Relaxed point defects in Li2MgSiTe4 (Pmn21)

Each is one defect in a periodic cell, named by the atoms that it adds and removes. Nearby atoms may have rearranged, and its site needn't be the most stable one. Unless it was free, the lattice is the bulk crystal's, which may come from another functional.

One Te vacancy (Li12Mg6Si6Te23, charge +2), relaxed in r2SCAN:
47
Lattice="0 7.7761 -7.2493 8.6995 0 -7.2493 -8.6995 -7.7761 -7.2493" pbc="T T T"
Te 0.353 -0.837 -19.094
Si -0.717 0.992 -17.967
Te -0.087 1.495 -15.674
Te -0.069 -6.372 -15.592
Te -2.289 -2.607 -15.365
Te 6.306 5.141 -15.384
Te -4.296 0.952 -15.298
Te 2.218 -2.546 -15.077
Li -2.325 -5.284 -14.604
Li 2.321 2.578 -14.584
Si -4.354 -1.422 -14.493
Mg -0.112 -1.072 -14.463
Li -2.277 2.63 -14.45
Te -4.408 -1.62 -11.977
Te 4.447 6.236 -11.998
Te 4.395 -1.367 -11.94
Te -2.307 -5.301 -11.788
Te 2.168 2.6 -11.807
Te 6.687 2.641 -11.74
Te -1.938 2.731 -11.723
Te -0.246 -0.86 -11.633
Mg -4.627 -6.827 -10.852
Mg 4.448 1.187 -10.866
Si 0.11 1.546 -10.879
Li 2.19 5.221 -10.856
Li 6.782 5.287 -10.916
Li -2.214 -2.777 -10.772
Li 2.086 -2.006 -10.757
Mg -2.962 0.359 -10.666
Li -6.564 -2.539 -10.544
Te -0.008 1.587 -8.361
Te -4.387 0.974 -8.304
Te 2.236 -2.56 -8.104
Te -2.336 -2.496 -8.061
Te 4.227 1.01 -8.073
Te 2.302 5.153 -8.087
Li -6.433 -5.266 -7.644
Mg -0.086 6.575 -7.445
Si 4.312 -1.355 -7.269
Mg 0 -1.004 -7.292
Si -4.38 -1.274 -7.201
Li -2.342 2.505 -7.238
Li 2.204 2.57 -7.094
Te 0.098 -0.968 -4.487
Te 2.003 2.682 -4.346
Li -2.054 -2.405 -3.604
Si -0.024 1.37 -3.617

One Te vacancy (Li12Mg6Si6Te23, charge +1, atomic moments summing to 0.5 μB), relaxed in r2SCAN:
47
Lattice="0 7.7761 -7.2493 8.6995 0 -7.2493 -8.6995 -7.7761 -7.2493" pbc="T T T"
Te 0.429 -0.748 -19.106
Si -1.168 0.645 -17.797
Te -0.052 1.517 -15.706
Te -0.088 -6.433 -15.605
Te -2.245 -2.567 -15.371
Te 6.323 5.149 -15.388
Te -4.302 0.98 -15.304
Te 2.202 -2.522 -15.08
Li -2.309 -5.262 -14.585
Li 2.287 2.539 -14.633
Si -4.326 -1.402 -14.51
Mg -0.111 -0.954 -14.449
Li -2.199 2.536 -14.426
Te -4.42 -1.613 -11.991
Te 4.469 6.267 -12.003
Te 4.373 -1.347 -11.931
Te -2.255 -5.275 -11.829
Te 2.148 2.62 -11.82
Te -1.96 2.72 -11.69
Te 6.69 2.672 -11.721
Te -0.251 -0.856 -11.595
Li 6.906 5.412 -10.968
Mg -4.482 -6.727 -10.904
Mg 4.437 1.222 -10.881
Si 0.106 1.552 -10.858
Li 2.199 5.265 -10.876
Li -2.249 -2.819 -10.767
Li 2.072 -2.063 -10.769
Mg -2.985 0.341 -10.68
Li -6.65 -2.541 -10.588
Te -4.338 0.963 -8.286
Te 0.021 1.585 -8.335
Te 2.259 -2.563 -8.102
Te 4.239 1.023 -8.095
Te 2.335 5.158 -8.116
Te -2.346 -2.552 -8.038
Li -6.474 -5.263 -7.694
Si 4.332 -1.339 -7.272
Mg -0.01 -1.029 -7.318
Mg -0.057 6.539 -7.323
Si -4.377 -1.293 -7.199
Li -2.316 2.524 -7.22
Li 2.234 2.593 -7.078
Te 0.07 -0.99 -4.517
Te 2.002 2.645 -4.334
Li -2.078 -2.408 -3.606
Si -0.034 1.349 -3.622

One Li vacancy (Li11Mg6Si6Te24, charge -1), relaxed in r2SCAN:
47
Lattice="0 7.7761 -7.2493 8.6995 0 -7.2493 -8.6995 -7.7761 -7.2493" pbc="T T T"
Te 0.012 -1.043 -18.943
Si 0.005 1.332 -18.108
Te 0.167 -6.211 -15.593
Te -0.045 1.417 -15.578
Te 4.326 1.043 -15.389
Te 2.361 -2.693 -15.261
Te -2.295 -2.605 -15.317
Te 6.432 5.253 -15.307
Te -4.531 1.031 -15.248
Mg 0.064 -1.179 -14.568
Li -2.137 -5.283 -14.464
Si -4.334 -1.326 -14.5
Li -2.334 2.498 -14.527
Li 2.194 2.529 -14.495
Te -4.341 -1.467 -11.966
Te 4.356 -1.417 -11.987
Te 4.354 6.349 -11.951
Te 1.952 -5.23 -11.85
Te -2.07 -5.226 -11.681
Te 0.019 -1.041 -11.724
Te -2.054 2.57 -11.731
Te 2.018 2.582 -11.718
Te 6.657 2.583 -11.721
Mg -4.441 1.137 -10.986
Li -2.111 -2.553 -10.853
Li 2.145 -2.614 -10.891
Mg 4.355 1.134 -10.908
Si -0.017 1.321 -10.889
Mg -4.38 -6.64 -10.801
Li -6.561 -2.559 -10.782
Li 2.125 5.244 -10.832
Li 6.591 5.234 -10.832
Te -0.002 1.437 -8.362
Te -2.307 -2.565 -8.078
Te 2.338 -2.562 -8.088
Te 4.381 1.045 -8.081
Te 2.316 5.19 -8.071
Si -4.38 -1.325 -7.276
Mg -0.004 -1.123 -7.261
Mg 0.06 6.777 -7.275
Si 4.37 -1.315 -7.228
Li 2.232 2.54 -7.24
Li -2.24 2.553 -7.244
Te 2.024 2.576 -4.499
Te -0.001 -1.02 -4.437
Li -2.128 -2.54 -3.598
Si 0 1.353 -3.578

One Mg vacancy (Li12Mg5Si6Te24, charge -2), relaxed in r2SCAN:
47
Lattice="0 7.7761 -7.2493 8.6995 0 -7.2493 -8.6995 -7.7761 -7.2493" pbc="T T T"
Te 0.002 -0.991 -18.986
Si -0.001 1.351 -18.015
Te -0.024 -6.271 -15.6
Te -0.013 1.104 -15.579
Te -2.414 -2.61 -15.332
Te 2.352 -2.566 -15.286
Te -4.393 1.02 -15.297
Te 4.386 0.99 -15.341
Te 6.377 5.206 -15.321
Li -2.295 -5.186 -14.472
Si -4.375 -1.386 -14.513
Li -2.104 2.443 -14.506
Li 2.111 2.385 -14.512
Te -4.371 -1.462 -11.968
Te 4.407 -1.458 -11.988
Te 4.364 6.366 -11.965
Te 0.027 -0.933 -11.904
Te -2.025 -5.163 -11.697
Te 2.03 -5.176 -11.673
Te -2.025 2.596 -11.688
Te 2.039 2.614 -11.696
Te 6.674 2.596 -11.727
Mg 4.343 1.117 -10.961
Mg -4.303 -6.606 -10.853
Li 2.067 -2.454 -10.932
Li -2.019 -2.436 -10.903
Mg -4.354 1.122 -10.918
Si 0.012 1.281 -10.876
Li 2.154 5.242 -10.811
Li 6.598 5.279 -10.786
Li -6.584 -2.489 -10.747
Te 0.024 1.456 -8.33
Te -2.209 -2.608 -8.095
Te 2.317 -2.629 -8.098
Te 4.326 1.009 -8.118
Te 2.194 5.24 -8.06
Si -4.317 -1.416 -7.294
Mg 0.035 -1.121 -7.307
Mg -0.054 6.723 -7.255
Li -6.46 -5.167 -7.211
Si 4.32 -1.346 -7.247
Li -2.223 2.52 -7.246
Li 2.23 2.583 -7.226
Te 0.03 -1.014 -4.461
Te 2.047 2.603 -4.448
Li -2.095 -2.545 -3.593
Si 0.012 1.355 -3.622

One Mg vacancy (Li12Mg5Si6Te24, charge -1, atomic moments summing to 0.6 μB), relaxed in r2SCAN:
47
Lattice="0 7.7761 -7.2493 8.6995 0 -7.2493 -8.6995 -7.7761 -7.2493" pbc="T T T"
Te 0.039 -1.107 -19.112
Si -0.106 1.178 -18.083
Te -0.017 -6.323 -15.597
Te -0.199 0.739 -15.601
Te -2.105 -2.159 -15.365
Te 4.31 0.913 -15.301
Te -4.458 1.194 -15.251
Te 6.391 5.179 -15.317
Li -2.19 -5.054 -14.503
Si -4.284 -1.202 -14.517
Li 2.031 2.306 -14.525
Li -2.103 2.483 -14.498
Te -4.323 -1.468 -11.994
Te 4.358 -1.522 -11.962
Te 4.374 6.43 -11.961
Te 0.006 -0.906 -11.902
Te -2.055 -5.196 -11.685
Te -2.072 2.609 -11.687
Te 1.996 2.614 -11.739
Te 6.605 2.586 -11.688
Te 1.953 -5.241 -11.433
Mg 4.278 1.077 -10.973
Li -1.988 -2.458 -10.874
Li 2.005 -2.438 -10.894
Mg -4.329 1.08 -10.863
Si -0.028 1.317 -10.877
Li 2.16 5.264 -10.916
Li 6.599 5.27 -10.882
Mg -4.405 -6.548 -10.839
Li -6.548 -2.511 -10.757
Te -0.002 1.527 -8.338
Te 2.453 5.225 -8.162
Te -6.251 -2.747 -8.064
Te -2.141 -2.567 -8.077
Te 2.346 -2.555 -8.075
Te 4.377 1.056 -8.131
Mg 0.059 6.618 -7.4
Si -4.304 -1.49 -7.256
Mg 0.076 -1.04 -7.286
Li 2.254 2.567 -7.258
Si 4.378 -1.295 -7.241
Li -2.295 2.494 -7.219
Li -6.573 -5.214 -6.974
Te 0 -0.993 -4.451
Te 1.981 2.637 -4.495
Li -2.114 -2.534 -3.575
Si -0.022 1.373 -3.62

One Si vacancy (Li12Mg6Si5Te24, charge -4), relaxed in r2SCAN:
47
Lattice="0 7.7761 -7.2493 8.6995 0 -7.2493 -8.6995 -7.7761 -7.2493" pbc="T T T"
Te 0.066 -0.984 -18.9
Te -0.019 -6.495 -15.561
Te -0.044 1.853 -15.619
Te -2.224 -2.397 -15.373
Te 2.216 -2.352 -15.443
Te -4.385 1.02 -15.38
Te 6.418 5.137 -15.354
Te 4.311 1.086 -15.333
Mg -0.009 -0.629 -14.653
Li -2.248 -5.112 -14.527
Si -4.305 -1.298 -14.458
Li -2.231 2.432 -14.298
Li 2.109 2.448 -14.298
Te 4.383 -1.33 -11.994
Te 4.399 6.187 -11.964
Te -2.345 -5.089 -11.928
Te 2.264 -4.931 -11.931
Te -4.32 -1.348 -11.941
Te 0.047 -1.031 -11.75
Te 6.685 2.552 -11.678
Te -2.087 2.52 -11.557
Te 2.031 2.63 -11.558
Li -6.635 -2.593 -11.076
Mg -4.604 1.24 -10.955
Li 6.795 5.264 -10.951
Mg -4.135 -6.727 -10.946
Li -2.154 -2.672 -10.913
Li 2.222 -2.552 -10.884
Mg 4.355 1.169 -10.902
Si -0.01 1.286 -10.816
Li 2.141 5.285 -10.774
Te 0.038 1.29 -8.263
Te -2.4 -2.681 -8.063
Te 2.354 -2.716 -8.067
Te 4.356 0.941 -8.107
Te 2.388 5.136 -8.046
Li -6.475 -5.076 -7.297
Si -4.396 -1.29 -7.287
Mg -0.024 -1.339 -7.297
Si 4.367 -1.423 -7.239
Li -2.207 2.483 -7.214
Li 2.285 2.475 -7.14
Mg 0.043 6.505 -7.009
Te -0.025 -1.133 -4.466
Te 2.089 2.385 -4.4
Li -2.191 -2.592 -3.618
Si 0.005 1.241 -3.572

One Si vacancy (Li12Mg6Si5Te24, charge -3, atomic moments summing to 0.6 μB), relaxed in r2SCAN:
47
Lattice="0 7.7761 -7.2493 8.6995 0 -7.2493 -8.6995 -7.7761 -7.2493" pbc="T T T"
Te 0.164 -0.727 -18.983
Te -0.048 -6.422 -15.603
Te -0.007 1.805 -15.597
Te 2.225 -2.461 -15.367
Te -2.203 -2.405 -15.386
Te -4.381 1.044 -15.384
Te 4.323 1.023 -15.313
Te 6.438 5.156 -15.313
Mg 0.014 -0.67 -14.625
Li -2.27 -5.113 -14.477
Si -4.288 -1.289 -14.498
Li -2.203 2.423 -14.335
Li 2.138 2.439 -14.29
Te 4.297 -1.489 -11.975
Te -4.286 -1.397 -11.98
Te 4.382 6.291 -11.961
Te -2.25 -5.133 -11.873
Te 2.038 -5.329 -11.815
Te 0.009 -1.039 -11.745
Te 6.633 2.601 -11.674
Te -2.027 2.571 -11.58
Te 2.05 2.588 -11.557
Mg -4.24 -6.59 -10.982
Li -6.622 -2.434 -10.994
Li 6.805 5.457 -10.952
Li 2.062 -2.767 -10.884
Li -2.144 -2.697 -10.911
Mg 4.356 1.072 -10.911
Mg -4.439 1.169 -10.946
Si 0.008 1.274 -10.812
Li 2.139 5.279 -10.818
Te 0.025 1.3 -8.274
Te -2.375 -2.704 -8.064
Te 2.366 -2.718 -8.055
Te 4.362 0.957 -8.114
Te 2.4 5.156 -8.081
Si -4.378 -1.354 -7.275
Mg -0.016 -1.323 -7.306
Li -6.506 -5.193 -7.236
Si 4.372 -1.394 -7.236
Li -2.222 2.482 -7.21
Li 2.269 2.489 -7.187
Mg 0.088 6.583 -7.12
Te -0.021 -1.059 -4.478
Te 2.02 2.537 -4.434
Li -2.148 -2.535 -3.58
Si -0.019 1.321 -3.61

One interstitial Te atom (Li12Mg6Si6Te25, charge -2), relaxed in r2SCAN:
49
Lattice="0 7.7761 -7.2493 8.6995 0 -7.2493 -8.6995 -7.7761 -7.2493" pbc="T T T"
Te -0.276 -1.191 -18.913
Si -0.381 1.167 -17.978
Te 0.081 -6.343 -15.571
Te 4.317 1.259 -15.566
Te 6.419 5.152 -15.541
Te 2.317 -2.354 -15.437
Te -4.426 0.798 -15.444
Te -0.289 1.36 -15.447
Te -2.333 -2.755 -15.186
Li 2.092 2.481 -14.527
Si -4.394 -1.457 -14.446
Mg -0.028 -1.17 -14.38
Li -2.443 2.706 -14.408
Li -2.16 -5.397 -14.272
Te 4.472 -0.81 -12.092
Te 4.273 6.096 -12.091
Te -4.366 -1.397 -11.934
Te 6.874 2.745 -11.834
Te 1.546 -5.419 -11.659
Te -1.653 2.238 -11.666
Te 2.189 2.68 -11.712
Te 0.382 -1.272 -11.612
Te -2.387 -5.291 -11.547
Mg -4.438 1.316 -11.164
Li 2.657 -2.749 -11.091
Mg -4.51 -6.945 -10.952
Li -6.648 -2.478 -10.927
Li -2.041 -2.487 -10.942
Mg 4.558 1.577 -10.871
Si 0.381 1.14 -10.816
Li 2.016 5.232 -10.736
Li 6.424 5.174 -10.663
Te 2.34 -2.649 -8.269
Te 0.233 1.369 -8.282
Te -2.295 -2.367 -8.188
Te 4.449 0.959 -8.075
Te 2.246 5.068 -7.975
Si 4.372 -1.47 -7.374
Li -2.121 2.495 -7.413
Mg 0.084 -1.173 -7.268
Si -4.333 -1.052 -7.346
Li -6.347 -5.068 -7.15
Mg -0.068 6.621 -7.234
Li 2.367 2.438 -7.106
Te -4.363 -4.197 -5.45
Te -0.071 -1.076 -4.437
Te 2.075 2.51 -4.384
Li -2.43 -2.795 -3.973
Si 0.009 1.301 -3.61

One interstitial Te atom (Li12Mg6Si6Te25, charge -1, atomic moments summing to 0.6 μB), relaxed in r2SCAN:
49
Lattice="0 7.7761 -7.2493 8.6995 0 -7.2493 -8.6995 -7.7761 -7.2493" pbc="T T T"
Te -0.25 -1.247 -18.92
Si -0.327 1.107 -18.012
Te 0.058 -6.344 -15.57
Te 2.302 -2.331 -15.519
Te 4.323 1.302 -15.537
Te -0.291 1.382 -15.492
Te 6.402 5.161 -15.47
Te -4.445 0.916 -15.346
Te -2.345 -2.687 -15.209
Li 2.065 2.468 -14.526
Si -4.386 -1.391 -14.429
Mg -0.032 -1.146 -14.431
Li -2.438 2.76 -14.426
Li -2.185 -5.351 -14.332
Te 4.48 -0.961 -12.208
Te 4.287 6.148 -12.011
Te -4.338 -1.379 -11.921
Te 6.797 2.62 -11.812
Te 1.618 -5.447 -11.666
Te 0.343 -1.282 -11.658
Te -1.671 2.276 -11.708
Te 2.204 2.584 -11.723
Te -2.302 -5.325 -11.607
Mg -4.385 1.329 -11.109
Li -2.037 -2.553 -11.01
Li -6.619 -2.516 -10.999
Mg -4.478 -6.869 -10.878
Li 2.5 -2.787 -10.949
Si 0.34 1.107 -10.844
Mg 4.516 1.419 -10.787
Li 2.053 5.164 -10.763
Li 6.433 5.097 -10.693
Te -2.286 -2.365 -8.268
Te 0.202 1.376 -8.323
Te 2.324 -2.642 -8.174
Te 4.412 0.951 -8.029
Te 2.276 5.12 -7.994
Si -4.332 -1.063 -7.489
Li -2.108 2.502 -7.381
Si 4.361 -1.459 -7.287
Mg 0.058 -1.151 -7.262
Li -6.432 -4.99 -7.161
Mg -0.052 6.626 -7.235
Li 2.33 2.477 -7.13
Te -4.378 -3.995 -5.399
Te -0.028 -1.1 -4.433
Te 2.057 2.5 -4.404
Li -2.24 -2.766 -3.826
Si 0.012 1.277 -3.598

One interstitial Mg atom (Li12Mg7Si6Te24, charge +2), relaxed in r2SCAN:
49
Lattice="0 7.7761 -7.2493 8.6995 0 -7.2493 -8.6995 -7.7761 -7.2493" pbc="T T T"
Te 0.003 -0.984 -19.127
Si -0.056 1.377 -18.155
Te -0.034 1.496 -15.662
Te 0.095 -6.408 -15.519
Te 2.284 -2.385 -15.469
Te -2.191 -2.635 -15.391
Te -4.326 0.988 -15.355
Te 6.159 4.983 -15.432
Te 4.364 1.118 -15.286
Si -4.192 -1.408 -14.575
Li -2.208 -5.299 -14.491
Mg 0.015 -1.031 -14.502
Li -2.235 2.62 -14.496
Li 2.189 2.573 -14.453
Mg -6.542 0.078 -13.509
Te 4.32 -1.491 -12.017
Te -4.36 -1.361 -12.029
Te 4.388 6.253 -11.991
Te 2.08 -5.309 -11.818
Te -2.065 -5.155 -11.75
Te -1.941 2.632 -11.76
Te -0.051 -1.009 -11.713
Te 2.094 2.563 -11.692
Te 6.714 2.493 -11.602
Mg -4.341 -6.715 -10.996
Li -6.585 -2.582 -10.941
Li 2.09 -2.51 -10.889
Mg 4.349 1.041 -10.896
Si 0.051 1.353 -10.859
Li 6.626 5.145 -10.929
Li -2.126 -2.52 -10.799
Mg -4.132 1.198 -10.807
Li 2.182 5.189 -10.802
Te 0.036 1.49 -8.341
Te 2.175 -2.581 -8.105
Te -2.344 -2.525 -8.092
Te 4.391 0.943 -8.082
Te 2.325 5.263 -8.005
Mg -0.441 6.546 -7.481
Li -6.455 -4.909 -7.391
Si 4.236 -1.417 -7.264
Si -4.361 -1.264 -7.272
Mg -0.055 -1.068 -7.248
Li 2.287 2.507 -7.229
Li -2.165 2.448 -7.094
Te 0.063 -1.088 -4.407
Te 2.07 2.55 -4.444
Li -2.135 -2.516 -3.668
Si 0.078 1.265 -3.601

One interstitial Mg atom (Li12Mg7Si6Te24, charge +1, atomic moments summing to 0.5 μB), relaxed in r2SCAN:
49
Lattice="0 7.7761 -7.2493 8.6995 0 -7.2493 -8.6995 -7.7761 -7.2493" pbc="T T T"
Te -0.005 -0.985 -19.139
Si -0.058 1.376 -18.164
Te -0.031 1.52 -15.659
Te 0.084 -6.438 -15.528
Te 2.286 -2.361 -15.466
Te -2.023 -2.702 -15.408
Te 6.133 5.018 -15.443
Te -4.34 1.039 -15.335
Te 4.372 1.128 -15.282
Si -4.132 -1.454 -14.619
Li -2.195 -5.308 -14.493
Mg 0.025 -1.015 -14.512
Li -2.252 2.618 -14.498
Li 2.191 2.564 -14.449
Mg -6.491 0.029 -13.516
Te 4.328 -1.483 -12.02
Te -4.346 -1.356 -12.001
Te 4.371 6.263 -11.969
Te 2.08 -5.298 -11.835
Te -1.955 2.625 -11.753
Te -2.077 -5.151 -11.749
Te -0.025 -1.004 -11.712
Te 2.09 2.573 -11.684
Te 6.696 2.485 -11.634
Mg -4.348 -6.699 -10.936
Li -6.576 -2.565 -10.948
Li 2.1 -2.529 -10.886
Mg 4.349 1.048 -10.888
Si 0.047 1.354 -10.857
Li 6.642 5.142 -10.909
Li -2.13 -2.51 -10.823
Mg -4.165 1.178 -10.814
Li 2.156 5.193 -10.74
Te 0.022 1.471 -8.34
Te 2.167 -2.588 -8.095
Te -2.33 -2.526 -8.1
Te 4.355 0.967 -8.072
Te 2.195 5.259 -7.963
Mg -0.375 6.473 -7.506
Li -6.463 -4.916 -7.419
Si -4.35 -1.261 -7.283
Mg -0.062 -1.08 -7.251
Si 4.22 -1.396 -7.247
Li 2.251 2.546 -7.229
Li -2.166 2.486 -7.124
Te 0.061 -1.083 -4.423
Te 2.059 2.547 -4.447
Li -2.128 -2.516 -3.67
Si 0.063 1.27 -3.599

One interstitial Si atom (Li12Mg6Si7Te24, charge +2), relaxed in r2SCAN:
49
Lattice="0 7.7761 -7.2493 8.6995 0 -7.2493 -8.6995 -7.7761 -7.2493" pbc="T T T"
Te 0.01 -1.003 -19.116
Si -0.047 1.372 -18.163
Te -0.028 1.515 -15.673
Te 0.126 -6.401 -15.543
Te 2.268 -2.371 -15.468
Te -4.329 1.003 -15.362
Te 6.18 4.993 -15.427
Te -2.196 -2.648 -15.347
Te 4.374 1.133 -15.273
Si -4.198 -1.393 -14.578
Li -2.204 -5.333 -14.504
Mg 0.002 -1.01 -14.513
Li -2.235 2.634 -14.508
Li 2.193 2.566 -14.44
Si -6.557 0.067 -13.499
Te 4.304 -1.5 -12.03
Te -4.419 -1.298 -12.034
Te 4.379 6.229 -11.982
Te 2.096 -5.329 -11.83
Te -2.061 -5.172 -11.769
Te -1.917 2.666 -11.773
Te -0.082 -0.984 -11.725
Te 2.11 2.565 -11.678
Te 6.715 2.493 -11.598
Mg -4.334 -6.735 -11.004
Li -6.589 -2.622 -10.929
Li 2.056 -2.463 -10.889
Mg 4.36 1.027 -10.897
Si 0.056 1.371 -10.856
Li 6.603 5.133 -10.872
Li -2.143 -2.533 -10.832
Mg -4.097 1.241 -10.789
Li 2.162 5.189 -10.77
Te 0.036 1.485 -8.34
Te 2.181 -2.601 -8.111
Te -2.355 -2.516 -8.12
Te 4.395 0.92 -8.084
Te 2.295 5.262 -7.953
Mg -0.385 6.543 -7.468
Li -6.439 -4.912 -7.388
Si 4.242 -1.437 -7.26
Si -4.368 -1.258 -7.285
Mg -0.053 -1.081 -7.268
Li 2.299 2.481 -7.235
Li -2.151 2.47 -7.088
Te 2.079 2.529 -4.462
Te 0.056 -1.099 -4.431
Li -2.146 -2.492 -3.655
Si 0.081 1.253 -3.622

One interstitial Si atom (Li12Mg6Si7Te24, charge +1, atomic moments summing to 0.5 μB), loosely relaxed in r2SCAN:
49
Lattice="0 7.7761 -7.2493 8.6995 0 -7.2493 -8.6995 -7.7761 -7.2493" pbc="T T T"
Te 0.001 -1.002 -19.083
Si -0.033 1.39 -18.171
Te -0.024 1.554 -15.668
Te -1.933 -2.701 -15.432
Te 2.303 -2.415 -15.414
Te -4.32 0.989 -15.354
Te 6.16 5.039 -15.425
Te 4.365 1.118 -15.259
Si -4.079 -1.5 -14.649
Li -2.147 -5.312 -14.524
Mg 0.069 -0.981 -14.531
Li -2.264 2.613 -14.492
Li 2.201 2.584 -14.442
Si -6.51 -0.046 -13.517
Te 4.325 -1.496 -11.998
Te -4.446 -1.28 -12.029
Te 4.373 6.263 -11.976
Te 2.086 -5.258 -11.804
Te -2.075 -5.176 -11.77
Te -0.083 -0.983 -11.73
Te 6.667 2.486 -11.667
Te -1.965 2.65 -11.741
Te 2.078 2.58 -11.678
Mg -4.365 -6.701 -10.952
Li -6.589 -2.6 -10.881
Li 2.055 -2.475 -10.886
Mg 4.339 1.046 -10.892
Si 0.029 1.367 -10.856
Li 6.619 5.115 -10.907
Li -2.173 -2.528 -10.845
Mg -4.185 1.233 -10.786
Li 2.148 5.215 -10.731
Te -8.581 -6.449 -8.333
Te 0.022 1.468 -8.34
Te 2.191 -2.579 -8.11
Te -2.334 -2.532 -8.114
Te 4.374 0.979 -8.076
Te 2.172 5.266 -7.931
Mg -0.359 6.512 -7.453
Li -6.429 -5.006 -7.384
Si 4.236 -1.384 -7.251
Si -4.344 -1.274 -7.262
Mg -0.052 -1.094 -7.272
Li 2.254 2.53 -7.228
Li -2.17 2.493 -7.147
Te 0.059 -1.087 -4.454
Te 2.04 2.546 -4.462
Li -2.118 -2.496 -3.647
Si 0.033 1.267 -3.632

Te in place of one Li atom (Li11Mg6Si6Te25, charge +1), loosely relaxed in r2SCAN:
48
Lattice="0 7.7761 -7.2493 8.6995 0 -7.2493 -8.6995 -7.7761 -7.2493" pbc="T T T"
Te 0.06 -1.011 -18.973
Te 2.106 2.658 -18.532
Si -0.096 1.311 -18.112
Te 0.025 1.526 -15.608
Te -4.062 0.814 -15.424
Te -2.295 -2.704 -15.324
Te 2.262 -2.305 -15.255
Te 4.365 1.1 -15.32
Te 6.39 5.18 -15.346
Li -2.077 -5.406 -14.525
Si -4.36 -1.506 -14.487
Mg -0.25 -0.994 -14.458
Li 2.254 2.609 -14.446
Li -2.249 2.652 -14.426
Te -4.383 -1.509 -11.962
Te 4.385 6.28 -11.982
Te 4.426 -1.387 -11.917
Te -2.065 -5.204 -11.756
Te -0.046 -0.987 -11.688
Te -2.016 2.615 -11.716
Te 2.046 2.603 -11.714
Te 6.649 2.597 -11.73
Mg -4.43 -6.691 -11.022
Li -2.132 -2.563 -10.871
Mg -4.137 1.019 -10.858
Mg 4.369 1.19 -10.868
Si 0.02 1.385 -10.857
Li 6.629 5.234 -10.852
Li 2.129 5.253 -10.86
Li -6.601 -2.645 -10.838
Li 2.151 -2.295 -10.824
Te -8.564 -6.416 -8.463
Te 0.008 1.471 -8.349
Te 2.332 -2.555 -8.104
Te -2.345 -2.542 -8.118
Te 4.383 1.033 -8.057
Te 2.286 5.135 -8.095
Si 4.373 -1.336 -7.251
Mg 0.013 -1.109 -7.341
Mg -0.029 6.644 -7.327
Si -4.263 -1.217 -7.165
Li 2.249 2.504 -7.226
Li -2.194 2.577 -7.202
Te -5.781 -4.811 -6.715
Te 0.012 -1.08 -4.556
Te 1.985 2.554 -4.5
Si -0.055 1.261 -3.681
Li -2.065 -2.528 -3.583

Te in place of one Li atom (Li11Mg6Si6Te25, charge +3), relaxed in r2SCAN:
48
Lattice="0 7.7761 -7.2493 8.6995 0 -7.2493 -8.6995 -7.7761 -7.2493" pbc="T T T"
Te -0.069 -1.044 -18.922
Si -0.143 1.302 -18.144
Te 0.091 1.649 -15.674
Te -0.275 -6.401 -15.536
Te -2.243 -2.435 -15.368
Te 2.25 -2.23 -15.41
Te -4.117 0.896 -15.362
Te 4.347 1.047 -15.328
Te 6.442 5.042 -15.318
Si -4.35 -1.454 -14.408
Mg -0.098 -0.852 -14.417
Li -2.123 2.654 -14.376
Li 2.331 2.682 -14.416
Li -2.316 -4.951 -14.324
Te 4.378 -1.506 -11.96
Te 4.339 6.271 -12.015
Te -4.353 -1.512 -11.913
Te -0.025 -0.97 -11.664
Te -1.96 2.63 -11.661
Te 2.083 2.605 -11.695
Te 6.654 2.599 -11.703
Te 2.022 -5.246 -11.638
Te -2.115 -5.13 -11.649
Mg -4.373 -6.73 -11.033
Mg 4.348 1.09 -10.971
Li -6.629 -2.524 -10.919
Li 2.099 -2.43 -10.9
Mg -4.096 1.035 -10.868
Li 6.52 5.217 -10.87
Li -2.085 -2.484 -10.783
Si 0.076 1.383 -10.809
Li 2.143 5.221 -10.812
Te 0.156 1.483 -8.295
Te 2.375 -2.525 -8.167
Te 4.682 0.937 -8.163
Te -2.283 -2.558 -8.069
Te 2.342 5.145 -8.045
Te -6.444 -5.19 -7.329
Si 4.452 -1.414 -7.278
Mg 0.069 -1.096 -7.274
Si -4.247 -1.286 -7.192
Li -2.136 2.428 -7.211
Li 2.47 2.454 -7.209
Mg -0.012 6.468 -7.205
Te 0.025 -1.04 -4.429
Te 2.03 2.592 -4.32
Si -0.041 1.32 -3.688
Li -2.082 -2.521 -3.546

Te in place of one Li atom (Li11Mg6Si6Te25, charge -1), relaxed in r2SCAN:
48
Lattice="0 7.7761 -7.2493 8.6995 0 -7.2493 -8.6995 -7.7761 -7.2493" pbc="T T T"
Te 0.056 -0.881 -18.9
Si -0.234 1.412 -17.904
Te -4.1 0.625 -15.582
Te -0.234 1.504 -15.386
Te -2.203 -2.861 -15.343
Te 2.248 -2.508 -15.309
Te 6.503 5.301 -15.319
Mg -0.053 -1.126 -14.558
Li 2.199 2.522 -14.639
Si -4.279 -1.653 -14.548
Li -1.933 -5.461 -14.416
Li -2.615 2.587 -14.312
Te -4.324 -1.705 -12.023
Te 4.366 -1.333 -12.027
Te 4.369 6.33 -12
Te 2.022 2.62 -11.8
Te 6.581 2.635 -11.823
Te -2.226 -5.21 -11.663
Te -0.1 -0.945 -11.738
Te -2.069 2.651 -11.632
Mg -4.373 0.991 -11.175
Mg -4.602 -6.644 -11.061
Te 1.76 -4.88 -11.041
Li 2.097 -2.161 -10.89
Mg 4.331 1.209 -10.932
Si -0.016 1.415 -10.903
Li 2.101 5.262 -10.902
Li 6.647 5.281 -10.857
Li -2.082 -2.591 -10.818
Li -6.61 -2.53 -10.785
Te -8.364 -6.273 -8.506
Te 0.03 1.426 -8.382
Te -4.356 1.041 -8.288
Te 2.387 -2.522 -8.153
Te -2.391 -2.602 -8.086
Te 4.477 1.078 -8.097
Te 2.268 5.109 -8.136
Mg -0.033 -1.168 -7.387
Li -2.246 2.568 -7.356
Si -4.419 -1.264 -7.32
Si 4.41 -1.297 -7.271
Li 2.265 2.487 -7.318
Mg 0.121 6.818 -7.245
Te -5.684 -5.854 -6.18
Te -0.016 -1.019 -4.581
Te 1.891 2.654 -4.617
Si -0.098 1.344 -3.723
Li -2.133 -2.454 -3.606
